Relaxed surfaces of CaAl3 (R-3m)

Miller indices refer to the conventional cell with roughly a = 5.6 Å, c = 26.7 Å. A slab's termination, or an adsorbate's site, needn't be the most stable one. Unless it was free, the lattice is the bulk crystal's, which may come from another functional.

A (0001) slab with Ca beyond the crystal's formula (18 Al and 7 Ca atoms), relaxed in r2SCAN:
25
Lattice="5.6266 0 0 -2.8133 4.8728 0 0 0 32.7476" pbc="T T F"
Al 2.813 1.624 7.565
Ca 0 0 7.741
Al -1.378 2.453 9.644
Al 1.378 2.453 9.644
Al 0 4.84 9.644
Ca 0 0 11.308
Al 2.813 1.624 11.859
Ca 0 3.249 12.55
Al 1.389 0.802 14.183
Al 4.238 0.802 14.183
Al 2.813 3.269 14.183
Al 2.813 1.624 16.331
Al 0 0 16.417
Ca 0 3.249 16.374
Al 1.424 0.822 18.565
Al 4.202 0.822 18.565
Al 2.813 3.228 18.565
Ca 0 3.249 20.197
Al 0 0 20.888
Ca 2.813 1.624 21.439
Al 0 1.657 23.103
Al -1.378 4.044 23.103
Al 1.378 4.044 23.103
Ca 2.813 1.624 25.007
Al 0 0 25.183

A (0001) slab with Al2Ca2 beyond the crystal's formula (20 Al and 8 Ca atoms), relaxed in r2SCAN:
28
Lattice="5.6266 0 0 0 9.7456 0 0 0 23.9798" pbc="T T F"
Al 0 0.056 7.509
Al 2.813 8.262 7.496
Al 0 3.112 7.569
Ca 0 6.445 7.735
Ca 2.813 1.726 7.768
Al 2.813 6.501 9.591
Al 1.433 4.065 9.667
Al 4.194 4.065 9.667
Al 1.402 8.96 9.74
Al 4.225 8.96 9.74
Al 0 1.608 9.809
Ca 0 6.482 11.33
Ca 2.813 1.643 11.403
Al 0 3.317 11.983
Al 2.813 8.052 11.997
Ca 2.813 4.887 12.65
Ca 0 9.727 12.577
Al 2.813 0.017 14.171
Al 1.411 2.41 14.239
Al 4.215 2.41 14.239
Al 1.38 7.305 14.313
Al 4.246 7.305 14.313
Al 0 4.869 14.389
Ca 2.813 4.925 16.245
Ca 0 9.644 16.212
Al 2.813 8.258 16.411
Al 2.813 1.568 16.47
Al 0 3.108 16.483

A (0001) slab with Al2Ca beyond the crystal's formula (11 Al and 4 Ca atoms), relaxed in r2SCAN:
15
Lattice="5.6266 0 0 -2.8133 4.8728 0 0 0 23.9798" pbc="T T F"
Al 0 0 7.466
Al 0 3.249 7.504
Ca 2.813 1.624 7.751
Al 0 1.605 9.715
Al -1.423 4.07 9.715
Al 1.423 4.07 9.715
Ca 2.813 1.624 11.343
Al 0 3.249 11.99
Ca 0 0 12.636
Al 2.813 0.019 14.265
Al 1.423 2.427 14.265
Al 4.203 2.427 14.265
Ca 0 0 16.229
Al 2.813 1.624 16.514
Al 0 3.249 16.475

A (0001) slab with Al2Ca4 beyond the crystal's formula (20 Al and 10 Ca atoms), relaxed in r2SCAN:
30
Lattice="5.6266 0 0 0 9.7456 0 0 0 23.9798" pbc="T T F"
Ca 2.813 4.858 6.822
Al 0 3.197 7.443
Al 0 0.06 7.486
Al 2.813 8.137 7.51
Ca 2.813 1.534 7.902
Ca 0 6.626 7.937
Al 1.434 4.061 9.653
Al 4.193 4.061 9.653
Al 2.813 6.471 9.687
Al 0 1.594 9.751
Al 1.389 8.964 9.754
Al 4.238 8.964 9.754
Ca 2.813 1.636 11.383
Ca 0 6.493 11.373
Al 0 3.301 11.943
Al 2.813 8.069 12.037
Ca 2.813 4.877 12.607
Ca 0 9.734 12.597
Al 2.813 0.03 14.229
Al 1.425 2.406 14.226
Al 4.202 2.406 14.226
Al 0 4.899 14.293
Al 1.379 7.309 14.327
Al 4.247 7.309 14.327
Ca 2.813 4.744 16.043
Ca 0 0.09 16.078
Al 2.813 1.564 16.494
Al 0 3.232 16.47
Al 2.813 8.173 16.536
Ca 0 6.512 17.158

A (0001) slab with AlCa3 beyond the crystal's formula (34 Al and 14 Ca atoms), relaxed in r2SCAN:
48
Lattice="5.6266 0 0 0 9.7456 0 0 0 32.7476" pbc="T T F"
Al 2.813 1.655 7.54
Ca 0 0.141 7.828
Ca 2.813 4.776 7.93
Al 1.371 2.47 9.645
Al 4.255 2.47 9.645
Al 2.813 9.672 9.57
Al 0 4.868 9.718
Al 1.418 7.313 9.656
Al 4.209 7.313 9.656
Ca 2.813 4.889 11.336
Ca 0 9.726 11.299
Al 2.813 1.622 11.878
Al 0 6.49 11.89
Ca 0 3.222 12.582
Ca 2.813 8.136 12.595
Al 1.388 0.796 14.184
Al 4.238 0.796 14.184
Al 2.813 3.264 14.175
Al 1.43 5.669 14.193
Al 4.197 5.669 14.193
Al 0 8.142 14.192
Al 2.813 1.631 16.324
Al 0 6.513 16.323
Ca 0 3.249 16.374
Al 2.813 4.866 16.424
Ca 2.813 8.121 16.374
Al 0 9.73 16.425
Al 1.43 0.828 18.554
Al 4.197 0.828 18.554
Al 2.813 3.233 18.572
Al 1.388 5.701 18.564
Al 4.238 5.701 18.564
Al 0 8.101 18.555
Ca 0 3.275 20.165
Ca 2.813 8.107 20.153
Al 0 0.007 20.857
Al 2.813 4.875 20.87
Ca 2.813 1.608 21.412
Ca 0 6.517 21.449
Al 0 1.629 23.03
Al 1.371 4.027 23.102
Al 4.255 4.027 23.102
Al 1.418 8.93 23.092
Al 4.209 8.93 23.092
Al 2.813 6.57 23.178
Ca 2.813 1.721 24.818
Ca 0 6.356 24.92
Al 2.813 4.842 25.208

A (0001) slab with Ca3 beyond the crystal's formula (9 Al and 6 Ca atoms), relaxed in r2SCAN:
15
Lattice="5.6266 0 0 -2.8133 4.8728 0 0 0 23.9798" pbc="T T F"
Ca 0 0 6.791
Al 0 3.249 7.473
Ca 2.813 1.624 8.059
Al 0 1.593 9.701
Al -1.434 4.076 9.701
Al 1.434 4.076 9.701
Ca 2.813 1.624 11.412
Al 0 3.249 11.99
Ca 0 0 12.568
Al 2.813 0.031 14.279
Al 1.434 2.421 14.279
Al 4.193 2.421 14.279
Ca 0 0 15.921
Al 0 3.249 16.507
Ca 2.813 1.624 17.189
